Relaxed structures from a DFT study of Al(NMe2)3 adsorbed on bare Co(0001)

They can include metastable forms and reference structures, such as a clean host or a free molecule. Learned potentials proposed many of the starting structures, and made any amorphous part.

A slab (AlC6Co112H18N3, net moment 199.8 μB), relaxed in r2SCAN+rVV10 with the first 56 atoms held:
140
Lattice="13.0347 0 0 -6.5174 11.2884 0 0 0 30" pbc="T T F"
Co 3.724 0.537 5
Co 10.242 0.537 5
Co -0.466 1.344 5
Co 6.052 1.344 5
Co 1.862 2.15 5
Co 8.38 2.15 5
Co 4.19 2.957 5
Co 10.707 2.957 5
Co 0 3.763 5
Co 6.517 3.763 5
Co 2.328 4.569 5
Co 8.845 4.569 5
Co -1.862 5.375 5
Co 4.655 5.375 5
Co 0.466 6.182 5
Co 6.983 6.182 5
Co -3.724 6.988 5
Co 2.793 6.988 5
Co -1.397 7.794 5
Co 5.121 7.794 5
Co 0.931 8.601 5
Co 7.448 8.601 5
Co -3.259 9.407 5
Co 3.259 9.407 5
Co -0.931 10.213 5
Co 5.586 10.213 5
Co -5.121 11.02 5
Co 1.397 11.02 5
Co 5.121 0.269 7.001
Co 11.638 0.269 7.001
Co 0.931 1.075 7.001
Co 7.448 1.075 7.001
Co 3.259 1.881 7.001
Co 9.776 1.881 7.001
Co -0.931 2.688 7.001
Co 5.586 2.688 7.001
Co 1.397 3.494 7.001
Co 7.914 3.494 7.001
Co 3.724 4.3 7.001
Co 10.242 4.3 7.001
Co -0.466 5.107 7.001
Co 6.052 5.107 7.001
Co 1.862 5.913 7.001
Co 8.38 5.913 7.001
Co -2.328 6.719 7.001
Co 4.19 6.719 7.001
Co 0 7.526 7.001
Co 6.517 7.526 7.001
Co -4.19 8.332 7.001
Co 2.328 8.332 7.001
Co -1.862 9.138 7.001
Co 4.655 9.138 7.001
Co 0.466 9.945 7.001
Co 6.983 9.945 7.001
Co -3.724 10.751 7.001
Co 2.793 10.751 7.001
Co 6.526 3.771 9.045
Co 3.268 9.412 9.05
Co 5.594 10.216 9.047
Co 3.736 0.548 9.062
Co 10.248 0.548 9.058
Co -0.456 1.351 9.058
Co 6.059 1.355 9.064
Co 1.871 2.153 9.056
Co 8.386 2.162 9.067
Co 4.198 2.967 9.053
Co 10.713 2.962 9.061
Co 0.003 3.768 9.057
Co 2.33 4.572 9.052
Co 8.85 4.577 9.054
Co -1.854 5.381 9.055
Co 4.649 5.402 9.085
Co 0.474 6.193 9.052
Co 6.989 6.21 9.084
Co -3.709 6.995 9.051
Co 2.825 6.993 9.101
Co -1.386 7.806 9.059
Co 5.143 7.763 9.143
Co 0.941 8.608 9.056
Co 7.441 8.591 9.096
Co -3.251 9.419 9.05
Co -0.922 10.225 9.06
Co -5.11 11.023 9.056
Co 1.402 11.031 9.059
Co 5.129 0.279 10.99
Co 11.639 0.285 10.972
Co 0.938 1.086 10.983
Co 7.451 1.086 10.989
Co 3.264 1.881 10.984
Co 9.777 1.89 10.99
Co -0.931 2.69 10.987
Co 5.593 2.706 10.98
Co 1.393 3.487 10.968
Co 7.905 3.509 10.988
Co 3.729 4.287 10.968
Co 10.249 4.299 10.982
Co -0.471 5.103 10.981
Co 6.052 5.113 10.967
Co 1.836 5.9 10.969
Co 8.397 5.905 10.969
Co -2.312 6.72 10.971
Co 0.002 7.532 10.983
Co -4.145 8.347 10.963
Co 2.318 8.358 10.975
Co -1.844 9.149 10.982
Co 4.656 9.155 10.959
Co 0.465 9.958 10.985
Co 6.989 9.976 10.969
Co -3.711 10.762 10.982
Co 2.793 10.769 10.975
Co 4.139 6.715 11.222
Co 6.589 7.563 11.213
H 1.978 5.668 13.342
Al 5.693 6.247 13.255
N 3.849 6.687 13.324
N 6.851 7.763 13.283
H 7.659 3.989 13.454
H 3.409 4.612 13.484
H 8.456 6.37 13.458
H -4.089 8.077 13.499
H 3.829 8.799 13.541
H 5.616 9.482 13.461
H 2.24 8.036 13.59
H 7.339 9.787 13.652
C 2.991 5.582 13.771
C 8.166 7.364 13.812
C 3.293 7.919 13.89
C 6.536 9.068 13.871
H 6.59 2.938 14.39
C 7.085 3.923 14.386
N 6.149 5.014 14.495
H 2.878 5.593 14.863
H 8.147 7.337 14.91
H 3.323 7.897 14.989
H 6.44 8.998 14.964
H 7.806 3.931 15.218
C 5.473 4.995 15.774
H 4.83 4.109 15.904
H 4.846 5.882 15.904
H 6.2 4.988 16.6

A slab (AlC6Co112H18N3, net moment 199.7 μB), relaxed in r2SCAN+rVV10 with the first 56 atoms held:
140
Lattice="13.0347 0 0 -6.5174 11.2884 0 0 0 30" pbc="T T F"
Co 3.724 0.537 5
Co 10.242 0.537 5
Co -0.466 1.344 5
Co 6.052 1.344 5
Co 1.862 2.15 5
Co 8.38 2.15 5
Co 4.19 2.957 5
Co 10.707 2.957 5
Co 0 3.763 5
Co 6.517 3.763 5
Co 2.328 4.569 5
Co 8.845 4.569 5
Co -1.862 5.375 5
Co 4.655 5.375 5
Co 0.466 6.182 5
Co 6.983 6.182 5
Co -3.724 6.988 5
Co 2.793 6.988 5
Co -1.397 7.794 5
Co 5.121 7.794 5
Co 0.931 8.601 5
Co 7.448 8.601 5
Co -3.259 9.407 5
Co 3.259 9.407 5
Co -0.931 10.213 5
Co 5.586 10.213 5
Co -5.121 11.02 5
Co 1.397 11.02 5
Co 5.121 0.269 7.001
Co 11.638 0.269 7.001
Co 0.931 1.075 7.001
Co 7.448 1.075 7.001
Co 3.259 1.881 7.001
Co 9.776 1.881 7.001
Co -0.931 2.688 7.001
Co 5.586 2.688 7.001
Co 1.397 3.494 7.001
Co 7.914 3.494 7.001
Co 3.724 4.3 7.001
Co 10.242 4.3 7.001
Co -0.466 5.107 7.001
Co 6.052 5.107 7.001
Co 1.862 5.913 7.001
Co 8.38 5.913 7.001
Co -2.328 6.719 7.001
Co 4.19 6.719 7.001
Co 0 7.526 7.001
Co 6.517 7.526 7.001
Co -4.19 8.332 7.001
Co 2.328 8.332 7.001
Co -1.862 9.138 7.001
Co 4.655 9.138 7.001
Co 0.466 9.945 7.001
Co 6.983 9.945 7.001
Co -3.724 10.751 7.001
Co 2.793 10.751 7.001
Co 3.729 0.542 9.041
Co 10.249 0.544 9.049
Co -1.854 5.382 9.05
Co 6.994 6.192 9.049
Co 5.129 7.805 9.045
Co -0.462 1.359 9.054
Co 6.059 1.355 9.062
Co 1.872 2.156 9.054
Co 8.384 2.16 9.058
Co 4.2 2.966 9.062
Co 10.714 2.963 9.059
Co 0.011 3.771 9.059
Co 6.524 3.774 9.063
Co 2.339 4.578 9.061
Co 8.855 4.58 9.053
Co 4.666 5.383 9.062
Co 0.48 6.188 9.061
Co -3.725 7.02 9.093
Co 2.804 6.996 9.062
Co -1.377 7.798 9.051
Co 0.944 8.611 9.06
Co 7.481 8.636 9.133
Co -3.26 9.392 9.091
Co 3.271 9.418 9.054
Co -0.925 10.222 9.054
Co 5.621 10.214 9.096
Co -5.133 11.015 9.092
Co 1.4 11.031 9.058
Co -3.715 10.761 10.95
Co 5.126 0.279 10.976
Co 11.614 0.297 10.965
Co 0.935 1.107 10.969
Co 7.449 1.083 10.99
Co 3.27 1.889 10.975
Co 9.768 1.892 10.978
Co -0.928 2.706 10.983
Co 5.593 2.695 10.989
Co 1.409 3.507 10.984
Co 7.917 3.497 10.981
Co 3.732 4.307 10.988
Co 10.246 4.299 10.974
Co -0.449 5.106 10.982
Co 6.057 5.121 10.987
Co 1.874 5.918 10.99
Co 8.366 5.904 10.968
Co -2.289 6.7 10.96
Co 4.198 6.725 10.979
Co 0.022 7.528 10.984
Co 6.52 7.532 10.976
Co 2.332 8.337 10.985
Co -1.827 9.145 10.968
Co 4.65 9.118 10.969
Co 0.478 9.954 10.985
Co 2.787 10.757 10.969
Co -4.12 8.295 11.214
Co 6.952 9.992 11.218
H 11.462 0.052 13.297
N -3.844 8.156 13.283
Al 7.302 8.409 13.272
N 6.762 10.228 13.323
H 8.79 6.068 13.442
H 6.421 5.56 13.471
H -2.524 6.499 13.498
H 4.741 9.574 13.453
H -2.984 10.088 13.486
H 2.062 0.011 13.574
H 0.61 1.009 13.581
H -1.85 8.753 13.66
C 5.369 10.423 13.744
C -3.533 6.815 13.807
C 1.025 0.04 13.899
C -2.876 9.08 13.884
H 4.914 5.939 14.31
C 6.012 6.024 14.376
N 6.455 7.391 14.503
H 5.299 10.54 14.833
H -3.577 6.81 14.904
H 0.994 0.011 14.998
H -2.987 9.113 14.977
H 6.338 5.418 15.235
C 5.99 7.971 15.745
H 4.893 8.063 15.791
H 6.415 8.966 15.901
H 6.295 7.351 16.6

A slab (AlC6Co112H18N3, net moment 199.8 μB), relaxed in r2SCAN+rVV10 with the first 56 atoms held:
140
Lattice="13.0347 0 0 -6.5174 11.2884 0 0 0 30" pbc="T T F"
Co 3.724 0.537 5
Co 10.242 0.537 5
Co -0.466 1.344 5
Co 6.052 1.344 5
Co 1.862 2.15 5
Co 8.38 2.15 5
Co 4.19 2.957 5
Co 10.707 2.957 5
Co 0 3.763 5
Co 6.517 3.763 5
Co 2.328 4.569 5
Co 8.845 4.569 5
Co -1.862 5.375 5
Co 4.655 5.375 5
Co 0.466 6.182 5
Co 6.983 6.182 5
Co -3.724 6.988 5
Co 2.793 6.988 5
Co -1.397 7.794 5
Co 5.121 7.794 5
Co 0.931 8.601 5
Co 7.448 8.601 5
Co -3.259 9.407 5
Co 3.259 9.407 5
Co -0.931 10.213 5
Co 5.586 10.213 5
Co -5.121 11.02 5
Co 1.397 11.02 5
Co 5.121 0.269 7.001
Co 11.638 0.269 7.001
Co 0.931 1.075 7.001
Co 7.448 1.075 7.001
Co 3.259 1.881 7.001
Co 9.776 1.881 7.001
Co -0.931 2.688 7.001
Co 5.586 2.688 7.001
Co 1.397 3.494 7.001
Co 7.914 3.494 7.001
Co 3.724 4.3 7.001
Co 10.242 4.3 7.001
Co -0.466 5.107 7.001
Co 6.052 5.107 7.001
Co 1.862 5.913 7.001
Co 8.38 5.913 7.001
Co -2.328 6.719 7.001
Co 4.19 6.719 7.001
Co 0 7.526 7.001
Co 6.517 7.526 7.001
Co -4.19 8.332 7.001
Co 2.328 8.332 7.001
Co -1.862 9.138 7.001
Co 4.655 9.138 7.001
Co 0.466 9.945 7.001
Co 6.983 9.945 7.001
Co -3.724 10.751 7.001
Co 2.793 10.751 7.001
Co 3.732 0.545 9.045
Co 8.852 4.576 9.046
Co 0.473 6.188 9.044
Co 6.989 6.189 9.044
Co 0.938 8.608 9.046
Co -5.114 11.026 9.046
Co 10.249 0.545 9.057
Co -0.46 1.348 9.058
Co 6.063 1.351 9.052
Co 1.868 2.159 9.054
Co 8.39 2.157 9.057
Co 4.199 2.966 9.057
Co 10.718 2.963 9.051
Co 0.005 3.766 9.051
Co 6.523 3.768 9.054
Co 2.336 4.574 9.057
Co -1.863 5.404 9.084
Co 4.659 5.384 9.057
Co -3.7 7.016 9.14
Co 2.802 6.995 9.054
Co -1.417 7.806 9.138
Co 5.126 7.805 9.052
Co 7.478 8.603 9.084
Co -3.242 9.388 9.139
Co 3.264 9.417 9.057
Co -0.939 10.203 9.084
Co 5.591 10.217 9.051
Co 1.402 11.03 9.051
Co 5.13 0.313 10.959
Co 11.634 0.279 10.983
Co 0.931 1.092 10.973
Co 7.459 1.085 10.983
Co 3.261 1.9 10.971
Co 9.779 1.875 10.984
Co -0.925 2.684 10.983
Co 5.591 2.703 10.985
Co 1.41 3.493 10.984
Co 7.909 3.487 10.973
Co 3.728 4.305 10.988
Co 10.235 4.266 10.959
Co -0.429 5.087 10.959
Co 6.044 5.102 10.971
Co 1.88 5.912 10.971
Co 8.362 5.892 10.954
Co 4.185 6.718 10.985
Co 0.035 7.524 10.955
Co 6.485 7.514 10.959
Co 2.346 8.334 10.973
Co 4.652 9.144 10.983
Co 0.509 9.959 10.96
Co 6.96 9.977 10.96
Co -3.729 10.786 10.955
Co 2.807 10.759 10.984
Co -2.294 6.636 11.181
Co -4.276 8.355 11.182
Co -1.797 9.211 11.181
Al -2.788 8.068 13.16
N -2.179 6.311 13.402
H 7.642 6.431 13.443
H -0.071 6.631 13.447
N -4.615 8.416 13.402
N -1.573 9.473 13.405
H 8.997 5.269 13.482
H 0.258 8.385 13.487
H -4.591 10.546 13.482
H -2.906 11.137 13.451
H 5.306 0.253 13.624
H 10.423 4.259 13.624
H -0.572 4.964 13.634
H 6.449 7.698 13.634
H 6.858 9.816 13.632
H 0.422 10.125 13.622
C 9.996 5.232 13.906
C -0.832 6 13.897
C 7.476 7.404 13.895
C -0.208 9.27 13.907
C -5.119 9.699 13.909
C -1.975 10.798 13.895
H 9.92 5.26 15.002
H -0.775 6.092 14.991
H 7.529 7.307 14.989
H -0.193 9.195 15.004
H -5.051 9.751 15.005
H -2.076 10.806 14.99

A slab (AlC6Co112H18N3, net moment 199.8 μB), relaxed in r2SCAN+rVV10 with the first 56 atoms held:
140
Lattice="13.0347 0 0 -6.5174 11.2884 0 0 0 30" pbc="T T F"
Co 3.724 0.537 5
Co 10.242 0.537 5
Co -0.466 1.344 5
Co 6.052 1.344 5
Co 1.862 2.15 5
Co 8.38 2.15 5
Co 4.19 2.957 5
Co 10.707 2.957 5
Co 0 3.763 5
Co 6.517 3.763 5
Co 2.328 4.569 5
Co 8.845 4.569 5
Co -1.862 5.375 5
Co 4.655 5.375 5
Co 0.466 6.182 5
Co 6.983 6.182 5
Co -3.724 6.988 5
Co 2.793 6.988 5
Co -1.397 7.794 5
Co 5.121 7.794 5
Co 0.931 8.601 5
Co 7.448 8.601 5
Co -3.259 9.407 5
Co 3.259 9.407 5
Co -0.931 10.213 5
Co 5.586 10.213 5
Co -5.121 11.02 5
Co 1.397 11.02 5
Co 5.121 0.269 7.001
Co 11.638 0.269 7.001
Co 0.931 1.075 7.001
Co 7.448 1.075 7.001
Co 3.259 1.881 7.001
Co 9.776 1.881 7.001
Co -0.931 2.688 7.001
Co 5.586 2.688 7.001
Co 1.397 3.494 7.001
Co 7.914 3.494 7.001
Co 3.724 4.3 7.001
Co 10.242 4.3 7.001
Co -0.466 5.107 7.001
Co 6.052 5.107 7.001
Co 1.862 5.913 7.001
Co 8.38 5.913 7.001
Co -2.328 6.719 7.001
Co 4.19 6.719 7.001
Co 0 7.526 7.001
Co 6.517 7.526 7.001
Co -4.19 8.332 7.001
Co 2.328 8.332 7.001
Co -1.862 9.138 7.001
Co 4.655 9.138 7.001
Co 0.466 9.945 7.001
Co 6.983 9.945 7.001
Co -3.724 10.751 7.001
Co 2.793 10.751 7.001
Co 1.874 2.157 9.041
Co 10.715 2.966 9.048
Co 2.333 4.575 9.048
Co 8.851 4.573 9.041
Co 6.993 6.188 9.05
Co -1.388 7.8 9.048
Co 0.937 8.611 9.041
Co 3.264 9.412 9.049
Co -5.115 11.03 9.05
Co 3.754 0.536 9.084
Co 10.26 0.543 9.052
Co -0.456 1.354 9.06
Co 8.374 2.137 9.082
Co 4.221 2.963 9.084
Co 0.007 3.772 9.058
Co 6.506 3.755 9.083
Co -1.853 5.382 9.058
Co 4.658 5.393 9.053
Co 0.471 6.187 9.058
Co -3.716 6.992 9.06
Co 2.797 6.996 9.059
Co 5.129 7.803 9.058
Co 7.454 8.608 9.058
Co -3.259 9.405 9.052
Co -0.936 10.241 9.084
Co 5.595 10.22 9.058
Co 1.399 11.051 9.083
Co 6.059 1.351 9.226
Co 3.255 1.886 10.943
Co 7.923 3.506 10.942
Co 0.473 9.941 10.942
Co 11.661 0.271 10.986
Co 0.934 1.084 10.975
Co 9.829 1.894 10.958
Co -0.914 2.699 10.984
Co 1.395 3.497 10.972
Co 3.697 4.343 10.959
Co 10.249 4.31 10.972
Co -0.461 5.111 10.99
Co 6.056 5.158 10.961
Co 1.854 5.923 10.983
Co 8.389 5.916 10.975
Co -2.323 6.709 10.984
Co 4.187 6.74 10.986
Co 0.007 7.525 10.971
Co 6.524 7.54 10.984
Co -4.196 8.322 10.986
Co 2.328 8.332 10.975
Co -1.875 9.096 10.958
Co 4.667 9.136 10.983
Co 6.978 9.946 10.984
Co -3.76 10.731 10.961
Co 2.839 10.732 10.961
Co 5.062 0.195 11.194
Co 7.553 1.063 11.194
Co 5.554 2.787 11.194
Al 6.056 1.348 13.174
N 7.889 1.029 13.404
H 8.593 3.042 13.449
N 5.417 3.095 13.405
N -1.653 11.21 13.406
H 2.997 0.948 13.507
H 3.322 2.695 13.453
H 7.241 4.197 13.505
H -0.261 9.594 13.451
H 1.416 10.187 13.501
H 9.837 1.817 13.601
H 3.758 4.385 13.601
H 5.783 5.16 13.634
H -1.943 9.127 13.591
H -3.625 10.493 13.631
H 2.976 10.969 13.642
C 3.495 0.077 13.919
C 8.806 2.071 13.886
C 4.056 3.367 13.888
C 6.238 4.2 13.919
C -1.21 9.893 13.884
C 1.916 11.054 13.92
H 3.486 0.143 15.017
H 8.773 2.156 14.982
H 4 3.298 14.984
H 6.302 4.173 15.016
H -1.127 9.873 14.98
H 1.853 11.01 15.017

A slab (AlC6Co112H18N3, net moment 185.9 μB), relaxed in rev-vdW-DF2 with the first 56 atoms held:
140
Lattice="13.0856 0 0 -6.5428 11.3324 0 0 0 30.117" pbc="T T F"
Co 3.738 0.539 5.019
Co 10.282 0.539 5.019
Co -0.468 1.349 5.019
Co 6.076 1.349 5.019
Co 1.869 2.158 5.019
Co 8.413 2.158 5.019
Co 4.206 2.969 5.019
Co 10.749 2.969 5.019
Co 0 3.778 5.019
Co 6.542 3.778 5.019
Co 2.337 4.587 5.019
Co 8.879 4.587 5.019
Co -1.869 5.396 5.019
Co 4.673 5.396 5.019
Co 0.468 6.206 5.019
Co 7.01 6.206 5.019
Co -3.739 7.015 5.019
Co 2.804 7.015 5.019
Co -1.402 7.824 5.019
Co 5.141 7.824 5.019
Co 0.935 8.634 5.019
Co 7.477 8.634 5.019
Co -3.272 9.444 5.019
Co 3.272 9.444 5.019
Co -0.935 10.253 5.019
Co 5.608 10.253 5.019
Co -5.141 11.063 5.019
Co 1.402 11.063 5.019
Co 5.141 0.27 7.028
Co 11.683 0.27 7.028
Co 0.935 1.079 7.028
Co 7.477 1.079 7.028
Co 3.272 1.888 7.028
Co 9.814 1.888 7.028
Co -0.935 2.698 7.028
Co 5.608 2.698 7.028
Co 1.402 3.508 7.028
Co 7.945 3.508 7.028
Co 3.738 4.317 7.028
Co 10.282 4.317 7.028
Co -0.468 5.127 7.028
Co 6.076 5.127 7.028
Co 1.869 5.936 7.028
Co 8.413 5.936 7.028
Co -2.337 6.745 7.028
Co 4.206 6.745 7.028
Co 0 7.555 7.028
Co 6.542 7.555 7.028
Co -4.206 8.364 7.028
Co 2.337 8.364 7.028
Co -1.869 9.174 7.028
Co 4.673 9.174 7.028
Co 0.468 9.984 7.028
Co 7.01 9.984 7.028
Co -3.739 10.793 7.028
Co 2.804 10.793 7.028
Co 3.748 0.543 9.074
Co 10.287 0.543 9.072
Co -0.46 1.348 9.071
Co 6.083 1.351 9.075
Co 1.877 2.155 9.07
Co 8.418 2.159 9.075
Co 4.215 2.969 9.068
Co 10.754 2.967 9.074
Co 0.004 3.776 9.07
Co 6.549 3.778 9.055
Co 2.341 4.583 9.062
Co 8.883 4.586 9.07
Co -1.863 5.395 9.07
Co 4.669 5.418 9.092
Co 0.472 6.209 9.066
Co 7.01 6.229 9.095
Co -3.73 7.014 9.061
Co 2.833 7.015 9.098
Co -1.396 7.828 9.071
Co 5.158 7.791 9.148
Co 0.939 8.634 9.07
Co 7.467 8.62 9.094
Co -3.265 9.448 9.066
Co 3.28 9.442 9.064
Co 5.614 10.25 9.063
Co -0.928 10.257 9.073
Co -5.131 11.063 9.069
Co 1.409 11.064 9.072
Co 5.149 0.277 11.021
Co 11.686 0.28 11.008
Co 0.942 1.087 11.018
Co 7.483 1.082 11.019
Co 3.278 1.888 11.016
Co 9.818 1.893 11.021
Co -0.931 2.697 11.019
Co 5.619 2.71 11.012
Co 1.4 3.499 11.002
Co 7.939 3.514 11.016
Co 3.747 4.296 10.997
Co 10.289 4.313 11.015
Co -0.474 5.121 11.015
Co 6.082 5.122 10.99
Co 1.838 5.922 10.99
Co 8.431 5.919 11
Co -2.322 6.744 11.003
Co -0.001 7.559 11.015
Co -4.162 8.38 10.987
Co 2.322 8.384 10.997
Co -1.852 9.183 11.016
Co 4.672 9.193 10.99
Co 0.469 9.993 11.018
Co 7.021 10.012 10.994
Co -3.726 10.802 11.014
Co 2.806 10.803 11.008
Co 4.146 6.73 11.225
Co 6.62 7.592 11.221
Al 5.726 6.195 13.243
N 3.868 6.668 13.315
N 6.882 7.734 13.284
H 1.995 5.634 13.403
H 8.499 6.335 13.441
H 7.436 3.733 13.496
H 3.446 4.577 13.469
H -4.1 8.056 13.517
H 3.832 8.791 13.539
H 5.624 9.445 13.502
H 2.245 8.003 13.641
H 7.356 9.761 13.717
C 3.033 5.548 13.789
C 8.201 7.33 13.813
C 3.316 7.896 13.906
C 6.551 9.024 13.909
C 7.012 3.86 14.508
N 6.153 5.019 14.563
H 6.471 2.921 14.753
H 2.975 5.547 14.894
H 8.174 7.28 14.919
H 3.387 7.869 15.012
H 6.447 8.916 15.007
H 7.861 3.944 15.22
C 5.608 5.217 15.892
H 5.005 6.138 15.946
H 4.961 4.374 16.216
H 6.415 5.31 16.649

A slab (AlC6Co112H18N3, net moment 188.3 μB), relaxed in vdW-DF2 with the first 56 atoms held:
140
Lattice="13.4975 0 0 -6.7487 11.6892 0 0 0 31.065" pbc="T T F"
Co 3.856 0.556 5.177
Co 10.606 0.556 5.177
Co -0.483 1.392 5.177
Co 6.267 1.392 5.177
Co 1.928 2.226 5.177
Co 8.678 2.226 5.177
Co 4.339 3.062 5.177
Co 11.087 3.062 5.177
Co 0 3.897 5.177
Co 6.748 3.897 5.177
Co 2.411 4.731 5.177
Co 9.159 4.731 5.177
Co -1.928 5.566 5.177
Co 4.82 5.566 5.177
Co 0.482 6.402 5.177
Co 7.231 6.402 5.177
Co -3.856 7.236 5.177
Co 2.892 7.236 5.177
Co -1.447 8.071 5.177
Co 5.303 8.071 5.177
Co 0.964 8.906 5.177
Co 7.712 8.906 5.177
Co -3.375 9.741 5.177
Co 3.375 9.741 5.177
Co -0.964 10.576 5.177
Co 5.784 10.576 5.177
Co -5.303 11.411 5.177
Co 1.447 11.411 5.177
Co 5.303 0.279 7.249
Co 12.051 0.279 7.249
Co 0.964 1.113 7.249
Co 7.712 1.113 7.249
Co 3.375 1.948 7.249
Co 10.123 1.948 7.249
Co -0.964 2.783 7.249
Co 5.784 2.783 7.249
Co 1.447 3.618 7.249
Co 8.195 3.618 7.249
Co 3.856 4.453 7.249
Co 10.606 4.453 7.249
Co -0.483 5.288 7.249
Co 6.267 5.288 7.249
Co 1.928 6.123 7.249
Co 8.677 6.123 7.249
Co -2.411 6.957 7.249
Co 4.339 6.957 7.249
Co 0 7.793 7.249
Co 6.748 7.793 7.249
Co -4.339 8.628 7.249
Co 2.411 8.628 7.249
Co -1.928 9.462 7.249
Co 4.82 9.462 7.249
Co 0.483 10.298 7.249
Co 7.231 10.298 7.249
Co -3.856 11.133 7.249
Co 2.892 11.133 7.249
Co 4.351 3.061 9.348
Co 6.754 3.905 9.348
Co 2.416 4.727 9.343
Co 9.166 4.729 9.348
Co 0.488 6.407 9.347
Co -3.844 7.237 9.343
Co -3.366 9.748 9.348
Co 3.387 9.738 9.347
Co 5.793 10.571 9.346
Co 3.869 0.56 9.363
Co 10.613 0.56 9.36
Co -0.472 1.39 9.36
Co 6.277 1.396 9.363
Co 1.938 2.222 9.358
Co 8.684 2.228 9.363
Co 11.095 3.06 9.362
Co 0.005 3.895 9.357
Co -1.919 5.565 9.357
Co 4.823 5.592 9.398
Co 7.227 6.425 9.4
Co 2.934 7.234 9.393
Co -1.438 8.076 9.36
Co 0.971 8.906 9.353
Co 7.698 8.882 9.39
Co -0.954 10.581 9.361
Co -5.289 11.41 9.353
Co 1.456 11.413 9.361
Co 5.326 8.029 9.467
Co 5.797 2.798 11.349
Co 1.445 3.61 11.343
Co 8.19 3.629 11.349
Co 3.86 4.424 11.327
Co 1.893 6.108 11.321
Co 8.708 6.106 11.328
Co -2.394 6.958 11.346
Co -4.287 8.646 11.322
Co 2.398 8.649 11.333
Co 4.821 9.481 11.333
Co 7.243 10.328 11.328
Co 5.313 0.286 11.364
Co 12.056 0.287 11.35
Co 0.974 1.12 11.361
Co 7.72 1.118 11.363
Co 3.383 1.945 11.358
Co 10.129 1.95 11.364
Co -0.959 2.781 11.363
Co 10.616 4.447 11.355
Co -0.488 5.282 11.357
Co 6.267 5.298 11.383
Co 0.004 7.797 11.357
Co -1.907 9.473 11.358
Co 0.487 10.306 11.361
Co -3.843 11.139 11.357
Co 2.896 11.141 11.351
Co 4.269 6.933 11.637
Co 6.845 7.827 11.64
Al 5.887 6.413 13.777
N 7.065 7.936 13.824
H 7.862 4.115 13.932
H 2.138 5.824 13.938
N 4.024 6.847 13.873
H 3.557 4.757 14.01
H 8.737 6.593 13.982
H 5.792 9.647 14.021
H -4.341 8.309 14.119
H 3.97 8.977 14.096
C 3.156 5.719 14.334
H 2.404 8.188 14.25
H 7.499 9.972 14.298
C 8.405 7.554 14.378
C 3.472 8.093 14.48
C 6.7 9.238 14.454
C 7.342 4.065 14.891
H 6.872 3.07 14.956
N 6.364 5.147 15.015
H 3.086 5.71 15.429
H 8.355 7.472 15.472
H 6.555 9.12 15.538
H 3.58 8.073 15.575
H 8.101 4.122 15.688
C 5.718 5.114 16.335
H 5.111 4.205 16.484
H 5.068 5.979 16.48
H 6.472 5.133 17.136

The free adsorbate (AlC6H18N3), relaxed in rev-vdW-DF2:
28
AlC6H18N3
Al 0 0 0
C 2.012 -1.428 -1.455
N 0.605 -1.185 -1.193
C -0.252 -2.018 -2.016
H 2.266 -1.236 -2.517
H 2.645 -0.775 -0.837
H 2.295 -2.479 -1.24
H -1.313 -1.834 -1.791
H -0.055 -3.096 -1.846
H -0.096 -1.828 -3.098
C 1.973 -0.465 2.024
N 0.996 0.424 1.423
C 0.923 1.698 2.114
H 1.737 -0.667 3.088
H 2.994 -0.034 1.995
H 2 -1.431 1.499
H 1.903 2.216 2.113
H 0.192 2.364 1.633
H 0.623 1.574 3.175
C -2.43 1.25 0.857
N -1.601 0.761 -0.229
C -2.225 0.964 -1.523
H -1.951 1.07 1.83
H -3.418 0.746 0.871
H -2.624 2.338 0.769
H -1.575 0.604 -2.334
H -2.433 2.037 -1.71
H -3.193 0.429 -1.602

The free adsorbate (AlC6H18N3), relaxed in vdW-DF2:
28
AlC6H18N3
Al 0 0 0
C 2.032 -1.444 -1.462
N 0.608 -1.19 -1.2
C -0.256 -2.031 -2.04
H 2.282 -1.257 -2.517
H 2.66 -0.795 -0.85
H 2.306 -2.487 -1.243
H -1.308 -1.851 -1.816
H -0.055 -3.1 -1.874
H -0.097 -1.833 -3.111
C 1.995 -0.47 2.038
N 1.001 0.426 1.43
C 0.927 1.712 2.136
H 1.761 -0.665 3.095
H 3.006 -0.037 2.003
H 2.02 -1.429 1.52
H 1.901 2.222 2.139
H 0.205 2.376 1.657
H 0.625 1.582 3.186
C -2.449 1.268 0.866
N -1.61 0.765 -0.23
C -2.249 0.965 -1.538
H -1.973 1.088 1.831
H -3.43 0.77 0.878
H -2.633 2.349 0.773
H -1.603 0.61 -2.343
H -2.459 2.029 -1.721
H -3.207 0.427 -1.608
